Relaxed structures: amorphous Al0.7Ba0.3O0.82N0.35 on GaN

The learned potential PET-MAD made the insulator by melting and quenching. DFT then relaxed each cell, the stacks only partly.

A periodic stack with two interfaces, and hydrogen caps where the channel is cut (Al40Ba17Ga120H18N142O53), relaxed in r2SCAN:
390
Lattice="9.5674 5.5237 0 -9.5674 5.5237 0 0 0 49.8919" pbc="T T T"
Ga 1.528 8.265 0.007
Ga -1.587 2.67 0.101
Ga -3.213 5.477 0.097
Ga 3.164 5.44 0.165
Ga -0.032 5.473 0.287
Ga 4.75 8.259 0.4
N -6.412 7.338 0.534
N -1.628 10.078 0.487
N 3.136 7.325 0.631
N 1.567 10.086 0.636
N 0.022 1.777 0.66
N -1.619 4.538 0.682
N 1.55 4.544 0.698
N 4.784 4.523 0.664
N -4.825 4.576 0.713
N -3.193 7.328 0.665
N -0.024 7.324 0.667
N 6.324 7.283 0.665
Ga 3.179 1.844 2.523
Ga -1.59 10.123 2.487
Ga 0.024 1.821 2.566
Ga -7.984 4.613 2.561
Ga -1.605 4.59 2.643
Ga 1.59 4.575 2.634
Ga 4.805 4.584 2.594
Ga 6.391 7.335 2.633
Ga -3.186 7.379 2.587
Ga -0.011 7.379 2.615
Ga 3.158 7.357 2.64
Ga -4.798 4.627 2.651
N 0 0 3.237
N -4.784 2.762 3.237
N -1.595 2.762 3.237
N 1.595 2.762 3.237
N 4.784 2.762 3.237
N -6.378 5.524 3.237
N -3.189 5.524 3.237
N 0 5.524 3.237
N 3.189 5.524 3.237
N 6.378 5.524 3.237
N -1.595 8.286 3.237
N 1.595 8.286 3.237
Ga 0 0 5.194
Ga -4.784 2.762 5.194
Ga -1.595 2.762 5.194
Ga 1.595 2.762 5.194
Ga 4.784 2.762 5.194
Ga -6.378 5.524 5.194
Ga -3.189 5.524 5.194
Ga 0 5.524 5.194
Ga 3.189 5.524 5.194
Ga 6.378 5.524 5.194
Ga -1.595 8.286 5.194
Ga 1.595 8.286 5.194
N -3.189 1.841 5.835
N 0 1.841 5.835
N 3.189 1.841 5.835
N -7.973 4.603 5.835
N -4.784 4.603 5.835
N -1.595 4.603 5.835
N 1.595 4.603 5.835
N 4.784 4.603 5.835
N 7.973 4.603 5.835
N -3.189 7.365 5.835
N 0 7.365 5.835
N 3.189 7.365 5.835
Ga -3.189 1.841 7.791
Ga 0 1.841 7.791
Ga 3.189 1.841 7.791
Ga -7.973 4.603 7.791
Ga -4.784 4.603 7.791
Ga -1.595 4.603 7.791
Ga 1.595 4.603 7.791
Ga 4.784 4.603 7.791
Ga 7.973 4.603 7.791
Ga -3.189 7.365 7.791
Ga 0 7.365 7.791
Ga 3.189 7.365 7.791
N 0 0 8.432
N -4.784 2.762 8.432
N -1.595 2.762 8.432
N 1.595 2.762 8.432
N 4.784 2.762 8.432
N -6.378 5.524 8.432
N -3.189 5.524 8.432
N 0 5.524 8.432
N 3.189 5.524 8.432
N 6.378 5.524 8.432
N -1.595 8.286 8.432
N 1.595 8.286 8.432
Ga 0 0 10.389
Ga -4.784 2.762 10.389
Ga -1.595 2.762 10.389
Ga 1.595 2.762 10.389
Ga 4.784 2.762 10.389
Ga -6.378 5.524 10.389
Ga -3.189 5.524 10.389
Ga 0 5.524 10.389
Ga 3.189 5.524 10.389
Ga 6.378 5.524 10.389
Ga -1.595 8.286 10.389
Ga 1.595 8.286 10.389
N -3.189 1.841 11.029
N 0 1.841 11.029
N 3.189 1.841 11.029
N -7.973 4.603 11.029
N -4.784 4.603 11.029
N -1.595 4.603 11.029
N 1.595 4.603 11.029
N 4.784 4.603 11.029
N 7.973 4.603 11.029
N -3.189 7.365 11.029
N 0 7.365 11.029
N 3.189 7.365 11.029
H -3.189 1.841 12.049
H 0 1.841 12.049
H 3.189 1.841 12.049
H -7.973 4.603 12.049
H -1.595 4.603 12.049
H 4.784 4.603 12.049
H -3.189 7.365 12.049
H 0 7.365 12.049
H 3.189 7.365 12.049
H -3.189 1.841 16.009
H 0 1.841 16.009
H 3.189 1.841 16.009
H -7.973 4.603 16.009
H -1.595 4.603 16.009
H 4.784 4.603 16.009
H -3.189 7.365 16.009
H 0 7.365 16.009
H 3.189 7.365 16.009
N -3.189 1.841 17.029
N 0 1.841 17.029
N 3.189 1.841 17.029
N -7.973 4.603 17.029
N -4.784 4.603 17.029
N -1.595 4.603 17.029
N 1.595 4.603 17.029
N 4.784 4.603 17.029
N 7.973 4.603 17.029
N -3.189 7.365 17.029
N 0 7.365 17.029
N 3.189 7.365 17.029
Ga 0 0 17.669
Ga -4.784 2.762 17.669
Ga -1.595 2.762 17.669
Ga 1.595 2.762 17.669
Ga 4.784 2.762 17.669
Ga -6.378 5.524 17.669
Ga -3.189 5.524 17.669
Ga 0 5.524 17.669
Ga 3.189 5.524 17.669
Ga 6.378 5.524 17.669
Ga -1.595 8.286 17.669
Ga 1.595 8.286 17.669
N 0 0 19.626
N -4.784 2.762 19.626
N -1.595 2.762 19.626
N 1.595 2.762 19.626
N 4.784 2.762 19.626
N -6.378 5.524 19.626
N -3.189 5.524 19.626
N 0 5.524 19.626
N 3.189 5.524 19.626
N 6.378 5.524 19.626
N -1.595 8.286 19.626
N 1.595 8.286 19.626
Ga -3.189 1.841 20.266
Ga 0 1.841 20.266
Ga 3.189 1.841 20.266
Ga -7.973 4.603 20.266
Ga -4.784 4.603 20.266
Ga -1.595 4.603 20.266
Ga 1.595 4.603 20.266
Ga 4.784 4.603 20.266
Ga 7.973 4.603 20.266
Ga -3.189 7.365 20.266
Ga 0 7.365 20.266
Ga 3.189 7.365 20.266
N -3.189 1.841 22.223
N 0 1.841 22.223
N 3.189 1.841 22.223
N -7.973 4.603 22.223
N -4.784 4.603 22.223
N -1.595 4.603 22.223
N 1.595 4.603 22.223
N 4.784 4.603 22.223
N 7.973 4.603 22.223
N -3.189 7.365 22.223
N 0 7.365 22.223
N 3.189 7.365 22.223
Ga 0 0 22.863
Ga -4.784 2.762 22.863
Ga -1.595 2.762 22.863
Ga 1.595 2.762 22.863
Ga 4.784 2.762 22.863
Ga -6.378 5.524 22.863
Ga -3.189 5.524 22.863
Ga 0 5.524 22.863
Ga 3.189 5.524 22.863
Ga 6.378 5.524 22.863
Ga -1.595 8.286 22.863
Ga 1.595 8.286 22.863
N 0 0 24.82
N -4.784 2.762 24.82
N -1.595 2.762 24.82
N 1.595 2.762 24.82
N 4.784 2.762 24.82
N -6.378 5.524 24.82
N -3.189 5.524 24.82
N 0 5.524 24.82
N 3.189 5.524 24.82
N 6.378 5.524 24.82
N -1.595 8.286 24.82
N 1.595 8.286 24.82
Ga 3.186 1.849 25.446
Ga -3.179 1.859 25.425
Ga -0.002 1.839 25.479
Ga -7.981 4.618 25.486
Ga -4.782 4.615 25.452
Ga -1.587 4.604 25.474
Ga 1.598 4.607 25.462
Ga 4.783 4.607 25.467
Ga -3.181 7.376 25.479
Ga 0.003 7.377 25.474
Ga 3.185 7.372 25.471
Ga -1.577 10.129 25.5
N -3.155 1.944 27.334
N 0.003 1.882 27.403
N 3.194 1.902 27.365
N -7.97 4.681 27.426
N -4.757 4.67 27.399
N -1.555 4.665 27.428
N 1.633 4.664 27.39
N 4.814 4.65 27.421
N -3.159 7.419 27.448
N 0.036 7.449 27.419
N 3.208 7.432 27.443
N 8.005 4.642 27.458
Ga 6.416 5.627 27.948
Ga -4.743 2.816 27.968
Ga 1.592 2.808 28.032
Ga 4.783 2.797 28.032
Ga -6.364 5.605 28.022
Ga -3.154 5.581 28.019
Ga 0.06 5.611 28.038
Ga -1.557 2.802 28.086
Ga 3.235 5.581 28.068
Ga -1.563 8.337 28.142
Ga 1.62 8.386 28.052
Ga -0.008 0.082 28.236
O 6.39 6.033 29.706
N 1.632 2.894 29.946
O -4.576 2.977 29.857
O -3.114 5.344 29.943
N -6.257 5.631 29.944
O 3.079 5.608 29.906
O -4.932 8.188 29.867
N -1.53 2.871 30.038
N 0.1 5.668 29.968
O -1.442 8.199 29.991
O 1.487 8.608 29.969
N 0.181 0.258 30.108
Al 1.684 4.698 30.435
Al 3.177 1.968 30.532
Al -4.746 4.657 30.503
Al -1.465 4.685 30.483
Al -3.153 2.02 30.567
Al -7.878 4.884 30.588
Al 0.075 2.011 30.735
Al 0.048 7.521 30.653
Ba 6.066 4.203 31.225
Ba 3.13 7.375 31.912
O 5.875 7.063 32.14
O -4.758 4.472 32.197
O -1.293 4.811 32.199
O 1.861 4.793 32.239
O 3.201 2.338 32.325
O -7.646 5.233 32.32
O 0.404 7.76 32.324
N 0.335 2.339 32.592
Ba -3.201 6.491 32.658
Al 0.221 4.23 32.865
Ba -0.509 10.21 33.021
Al 1.838 1.324 33.123
Al 3.192 3.985 33.241
N 4.747 4.85 33.527
O -2.45 8.658 33.619
Al 5.737 6.452 33.794
O 7.329 6.015 34.347
Ba -5.617 4.563 34.493
O 0.154 4.95 34.46
Al 5.653 3.443 34.592
N -4.723 7.31 34.788
O 2.489 3.75 34.885
N -7.596 6.434 34.931
O 5.43 7.786 34.955
Ba -0.62 7.42 35.144
Ba -0.68 2.472 35.18
Al 3.239 2.157 35.546
Al 1.444 5.037 35.674
Al 7.444 5.247 35.927
O 2.019 6.686 35.965
N -0.422 10.188 35.979
O 6.11 4.164 36.15
Al -8.395 5.584 36.39
Al -3.693 2.42 36.671
O -2.652 3.889 37.059
O 7.113 6.657 37.07
N 0.562 4.385 37.18
O 3.233 2.493 37.294
Al 2.543 7.785 37.324
N 1.837 9.554 37.438
N 0.617 1.447 37.54
O 4.331 8.081 37.482
O -0.784 7.835 37.684
Al -0.087 9.444 37.677
Al 1.601 2.944 37.882
Al -1.169 4.078 38.059
Al -1.055 1.18 38.29
Ba -4.951 5.182 38.338
Ba 5.106 3.934 38.428
Al 1.127 5.268 38.786
O 1.998 6.792 38.77
N 8.705 5.026 38.976
Al -1.508 7.155 39.097
O -1.301 2.709 39.19
O -0.78 5.488 39.192
O -3.263 7.092 39.169
N 1.773 3.725 39.602
Ba 1.48 1.141 40.24
O -0.963 8.108 40.509
Al -1.373 9.832 40.497
O -5.895 5.114 40.738
Ba 1.835 8.435 40.72
O 6.535 4.513 41.134
Ba -0.798 4.2 41.557
Ba -3.61 7.522 41.691
O 8.911 5.241 41.909
Al -5.851 4.791 42.491
Al 7.182 5.073 42.697
O -7.455 5.566 42.933
N 3.9 8.467 42.903
Al 0.422 0.495 43.11
O -0.118 2.168 43.113
N -1.696 6.274 43.141
O 0.783 8.213 43.247
Al -3.965 2.537 43.295
O -4.694 5.789 43.411
N 6.621 6.545 43.599
O -2.158 9.116 43.641
Al -0.957 7.784 43.722
N -2.75 3.679 44.083
Al -3.02 5.52 44.118
Al -1.566 2.232 44.187
Ba 2.642 6.659 44.386
Al 0.945 9.34 44.621
O 0.065 10.816 44.62
Ba -6.156 6.582 45.503
O -0.225 8.184 45.481
O -3.452 6.294 45.73
O -1.092 2.004 45.834
O 2.24 9.545 45.758
O 3.381 4.22 46.015
Ba 7.649 4.783 46.088
Ba -3.386 3.365 46.709
O 0.927 5.89 46.653
Al 0.05 7.373 47.044
Al 1.885 4.503 47.106
Al -0.215 1.864 47.345
Al -3.142 6.9 47.347
Al 4.477 4.324 47.428
Al 1.663 9.987 47.394
N 1.17 2.999 47.836
N -9.332 5.597 47.807
O 5.813 5.38 47.927
N -1.56 7.644 47.904
O -4.512 8.178 47.918
O -6.398 5.108 48.037
O 1.266 8.342 48.053
O -1.689 2.354 48.249
O -3.398 5.404 48.214
O 3.123 5.079 48.291
Ga 1.522 2.736 49.669
Ga 6.312 5.464 49.739
Ga -1.609 8.187 49.7
Ga -0.001 11.023 49.688
Ga -6.407 5.473 49.815
Ga -4.77 8.197 49.873

A periodic stack with two interfaces, and hydrogen caps where the channel is cut (Al40Ba17Ga120H18N142O53), relaxed in r2SCAN:
390
Lattice="9.5674 5.5237 0 -9.5674 5.5237 0 0 0 49.4955" pbc="T T T"
Ga 0.018 5.488 0.042
Ga -4.768 2.763 0.089
Ga 4.8 2.809 0.107
Ga -6.385 5.495 0.237
N -1.554 10.085 0.527
N 0.001 1.888 0.59
N -1.64 4.633 0.583
N 4.77 4.659 0.639
N -0.011 7.332 0.614
N -3.197 7.364 0.632
N -3.133 1.859 0.674
N -4.764 4.596 0.738
N 1.612 4.564 0.661
N -6.331 7.367 0.735
N 3.172 7.393 0.693
N 1.532 10.147 0.652
Ga -1.584 10.117 2.525
Ga -3.177 1.843 2.599
Ga -0.003 1.847 2.56
Ga 3.194 1.851 2.645
Ga -4.77 4.601 2.642
Ga -1.606 4.603 2.566
Ga 1.603 4.596 2.594
Ga 4.779 4.62 2.587
Ga -3.185 7.363 2.584
Ga -0.004 7.364 2.57
Ga 3.184 7.367 2.607
Ga 1.571 10.124 2.596
N 0 0 3.237
N -4.784 2.762 3.237
N -1.595 2.762 3.237
N 1.595 2.762 3.237
N 4.784 2.762 3.237
N -6.378 5.524 3.237
N -3.189 5.524 3.237
N 0 5.524 3.237
N 3.189 5.524 3.237
N 6.378 5.524 3.237
N -1.595 8.286 3.237
N 1.595 8.286 3.237
Ga 0 0 5.194
Ga -4.784 2.762 5.194
Ga -1.595 2.762 5.194
Ga 1.595 2.762 5.194
Ga 4.784 2.762 5.194
Ga -6.378 5.524 5.194
Ga -3.189 5.524 5.194
Ga 0 5.524 5.194
Ga 3.189 5.524 5.194
Ga 6.378 5.524 5.194
Ga -1.595 8.286 5.194
Ga 1.595 8.286 5.194
N -3.189 1.841 5.835
N 0 1.841 5.835
N 3.189 1.841 5.835
N -7.973 4.603 5.835
N -4.784 4.603 5.835
N -1.595 4.603 5.835
N 1.595 4.603 5.835
N 4.784 4.603 5.835
N 7.973 4.603 5.835
N -3.189 7.365 5.835
N 0 7.365 5.835
N 3.189 7.365 5.835
Ga -3.189 1.841 7.792
Ga 0 1.841 7.792
Ga 3.189 1.841 7.792
Ga -7.973 4.603 7.792
Ga -4.784 4.603 7.792
Ga -1.595 4.603 7.792
Ga 1.595 4.603 7.792
Ga 4.784 4.603 7.792
Ga 7.973 4.603 7.792
Ga -3.189 7.365 7.792
Ga 0 7.365 7.792
Ga 3.189 7.365 7.792
N 0 0 8.432
N -4.784 2.762 8.432
N -1.595 2.762 8.432
N 1.595 2.762 8.432
N 4.784 2.762 8.432
N -6.378 5.524 8.432
N -3.189 5.524 8.432
N 0 5.524 8.432
N 3.189 5.524 8.432
N 6.378 5.524 8.432
N -1.595 8.286 8.432
N 1.595 8.286 8.432
Ga 0 0 10.389
Ga -4.784 2.762 10.389
Ga -1.595 2.762 10.389
Ga 1.595 2.762 10.389
Ga 4.784 2.762 10.389
Ga -6.378 5.524 10.389
Ga -3.189 5.524 10.389
Ga 0 5.524 10.389
Ga 3.189 5.524 10.389
Ga 6.378 5.524 10.389
Ga -1.595 8.286 10.389
Ga 1.595 8.286 10.389
N -3.189 1.841 11.029
N 0 1.841 11.029
N 3.189 1.841 11.029
N -7.973 4.603 11.029
N -4.784 4.603 11.029
N -1.595 4.603 11.029
N 1.595 4.603 11.029
N 4.784 4.603 11.029
N 7.973 4.603 11.029
N -3.189 7.365 11.029
N 0 7.365 11.029
N 3.189 7.365 11.029
H -3.189 1.841 12.049
H 0 1.841 12.049
H 3.189 1.841 12.049
H -7.973 4.603 12.049
H -1.595 4.603 12.049
H 4.784 4.603 12.049
H -3.189 7.365 12.049
H 0 7.365 12.049
H 3.189 7.365 12.049
H -3.189 1.841 16.009
H 0 1.841 16.009
H 3.189 1.841 16.009
H -7.973 4.603 16.009
H -1.595 4.603 16.009
H 4.784 4.603 16.009
H -3.189 7.365 16.009
H 0 7.365 16.009
H 3.189 7.365 16.009
N -3.189 1.841 17.029
N 0 1.841 17.029
N 3.189 1.841 17.029
N -7.973 4.603 17.029
N -4.784 4.603 17.029
N -1.595 4.603 17.029
N 1.595 4.603 17.029
N 4.784 4.603 17.029
N 7.973 4.603 17.029
N -3.189 7.365 17.029
N 0 7.365 17.029
N 3.189 7.365 17.029
Ga 0 0 17.669
Ga -4.784 2.762 17.669
Ga -1.595 2.762 17.669
Ga 1.595 2.762 17.669
Ga 4.784 2.762 17.669
Ga -6.378 5.524 17.669
Ga -3.189 5.524 17.669
Ga 0 5.524 17.669
Ga 3.189 5.524 17.669
Ga 6.378 5.524 17.669
Ga -1.595 8.286 17.669
Ga 1.595 8.286 17.669
N 0 0 19.626
N -4.784 2.762 19.626
N -1.595 2.762 19.626
N 1.595 2.762 19.626
N 4.784 2.762 19.626
N -6.378 5.524 19.626
N -3.189 5.524 19.626
N 0 5.524 19.626
N 3.189 5.524 19.626
N 6.378 5.524 19.626
N -1.595 8.286 19.626
N 1.595 8.286 19.626
Ga -3.189 1.841 20.266
Ga 0 1.841 20.266
Ga 3.189 1.841 20.266
Ga -7.973 4.603 20.266
Ga -4.784 4.603 20.266
Ga -1.595 4.603 20.266
Ga 1.595 4.603 20.266
Ga 4.784 4.603 20.266
Ga 7.973 4.603 20.266
Ga -3.189 7.365 20.266
Ga 0 7.365 20.266
Ga 3.189 7.365 20.266
N -3.189 1.841 22.223
N 0 1.841 22.223
N 3.189 1.841 22.223
N -7.973 4.603 22.223
N -4.784 4.603 22.223
N -1.595 4.603 22.223
N 1.595 4.603 22.223
N 4.784 4.603 22.223
N 7.973 4.603 22.223
N -3.189 7.365 22.223
N 0 7.365 22.223
N 3.189 7.365 22.223
Ga 0 0 22.863
Ga -4.784 2.762 22.863
Ga -1.595 2.762 22.863
Ga 1.595 2.762 22.863
Ga 4.784 2.762 22.863
Ga -6.378 5.524 22.863
Ga -3.189 5.524 22.863
Ga 0 5.524 22.863
Ga 3.189 5.524 22.863
Ga 6.378 5.524 22.863
Ga -1.595 8.286 22.863
Ga 1.595 8.286 22.863
N 0 0 24.82
N -4.784 2.762 24.82
N -1.595 2.762 24.82
N 1.595 2.762 24.82
N 4.784 2.762 24.82
N -6.378 5.524 24.82
N -3.189 5.524 24.82
N 0 5.524 24.82
N 3.189 5.524 24.82
N 6.378 5.524 24.82
N -1.595 8.286 24.82
N 1.595 8.286 24.82
Ga -0.021 1.843 25.435
Ga -7.972 4.622 25.413
Ga 1.597 4.608 25.45
Ga -6.38 7.355 25.412
Ga -3.168 7.353 25.449
Ga -4.778 4.6 25.511
Ga -1.599 4.61 25.515
Ga 4.797 4.628 25.461
Ga 7.952 4.603 25.469
Ga 3.216 7.348 25.47
Ga -0.029 7.35 25.47
Ga 6.38 7.362 25.488
N -0.042 1.827 27.36
N -3.207 1.854 27.399
N 1.616 4.573 27.37
N 4.817 4.634 27.421
N 7.926 4.598 27.379
N -6.36 7.342 27.366
N -3.155 7.366 27.391
N 1.588 10.127 27.364
N -4.803 4.595 27.465
N -1.59 4.659 27.473
N -0.025 7.345 27.494
N 3.186 7.313 27.5
Ga 1.587 8.283 27.723
Ga -4.755 8.29 27.757
Ga 1.573 2.712 27.885
Ga 9.508 5.499 27.938
Ga -4.762 2.755 28.147
Ga -1.618 2.787 28.079
Ga 3.203 5.428 28.147
Ga -6.384 5.515 28.096
Ga 0.06 5.471 28.128
Ga -3.222 5.556 28.201
Ga 6.399 5.582 28.225
Ga -1.629 8.331 28.16
O 1.507 2.53 29.729
O -0.038 10.946 29.777
O -1.821 2.938 29.86
O 3.199 4.896 29.92
O 0.529 5.304 29.933
O -6.777 5.617 29.869
O -3.471 5.911 29.95
O 4.856 8.16 29.97
O -1.707 8.62 29.954
N 6.544 5.719 30.099
Al 1.31 0.871 30.478
Al 1.729 4.099 30.491
Al -3.123 1.995 30.608
Al 8.032 4.754 30.611
Ba 5.109 3.035 30.858
Ba -1.536 5.113 31.432
Ba -5.082 4.653 31.622
Ba 2.228 6.872 31.964
N 0.93 0.991 32.165
O 1.893 3.803 32.207
O -3.094 2.606 32.265
O 8.081 4.705 32.367
Al 0.065 10.749 33.059
Al 0.907 2.467 33.187
N 4.855 3.145 33.164
O 0.893 9.179 33.198
O 3.615 8.589 33.306
O 0.291 6.164 33.542
O -0.613 3.326 33.6
Al 3.154 3.628 33.696
Ba 5.822 5.696 33.688
Al -2.498 3.228 33.845
N -2.537 5.092 34.061
Al 2.266 9.046 34.243
O 2.936 5.332 34.297
N 2.206 2.294 34.512
Al -0.727 4.927 34.513
Ba -1.395 8.146 34.481
O -0.118 0.399 34.671
Al 1.441 6.053 34.997
O -2.958 2.18 35.132
Ba -4.822 6.386 35.08
Al 1.417 0.923 35.416
O 2.005 7.721 35.438
O -7.274 4.778 35.533
N 0.199 5.236 36.067
O 5.763 5.024 36.189
O -3.195 7.646 36.413
O -0.124 9.005 36.603
Ba 4.575 7.364 36.712
Al 1.628 8.985 36.761
Ba -1.462 0.852 36.913
O 1.037 1.446 37.01
Al 5.921 3.618 37.164
Ba 1.957 4.014 37.82
Ba -1.975 5.749 37.772
N 2.62 8.591 38.215
Al -0.576 9.064 38.311
O -2.304 9.575 38.297
O -4.043 3.607 38.39
N -6.074 6.111 38.472
O 4.755 3.461 38.585
Al -7.982 6.302 38.558
Al -5.645 4.338 38.819
N 0.306 10.535 38.961
N -0.262 7.478 39.226
Al -5.09 7.316 39.469
Al 1.641 7.532 39.477
O 1.264 2.252 39.552
Al 6.258 3.734 39.737
O 2.445 5.993 39.733
N -3.281 7.428 40.119
O -5.481 4.334 40.63
O 6.089 5.18 40.727
Al -1.478 7.454 40.669
Al 0.294 9.974 40.684
Ba -3.866 2.382 40.843
O 3.599 2.177 41.006
O 1.634 8.572 41.079
Al 1.843 1.889 41.154
N -1.159 9.157 41.501
Al -6.874 4.391 41.639
Ba 3.476 4.772 41.671
N -8.215 5.641 41.668
O -1.231 6.282 42.015
Al 7.247 4.901 42.155
N 1.031 2.692 42.617
Ba -4.136 6.331 42.571
O -1.356 0.786 42.737
Al 0.371 0.941 43.01
O -3.727 3.754 43.084
Ba 0.317 7.703 43.206
Ba -1.25 3.977 43.287
O -6.287 4.435 43.286
O 4.176 6.983 43.322
N 6.052 4.556 43.46
Al -5.074 3.094 44.03
O 3.535 2.837 44.163
Al 1.801 2.657 44.252
Al 5.324 6.021 44.298
Al 5.147 3.415 44.556
N 1.258 0.772 44.818
Al -6.807 5.114 44.868
O 6.019 7.359 45.233
O -3.267 7.786 45.233
O 4.62 4.846 45.487
N 0.611 3.457 45.594
O -1.685 5.424 45.635
N 3.453 9.015 45.603
O -5.528 6.09 45.707
Ba -1.52 9.963 46.083
Al 0.788 1.625 46.497
Al -2.614 6.7 46.474
Al -0.879 4.186 46.551
Al -5.098 4.585 46.917
Al 1.704 4.322 47.018
Al 6.226 7.449 46.985
Al 3.138 7.733 46.999
Al -5.943 7.171 47.119
Al 4.685 4.803 47.206
O -0.025 0.442 47.528
O -1.825 2.905 47.464
N 3.03 5.633 47.514
N 2.047 2.545 47.58
O -3.593 5.603 47.561
N 6.239 5.691 47.61
O -1.737 7.823 47.555
N -4.781 2.859 47.717
O 4.718 2.989 47.681
O 1.641 8.25 47.687
O 0.176 4.934 47.762
O -6.21 5.596 47.934
Ga 0.008 0.063 49.363
Ga -1.6 2.799 49.44
Ga -1.6 8.198 49.369
Ga 1.675 2.704 49.485
Ga -3.267 5.538 49.453
Ga 3.126 5.595 49.481
Ga 6.414 5.554 49.467
Ga 1.568 8.301 49.481
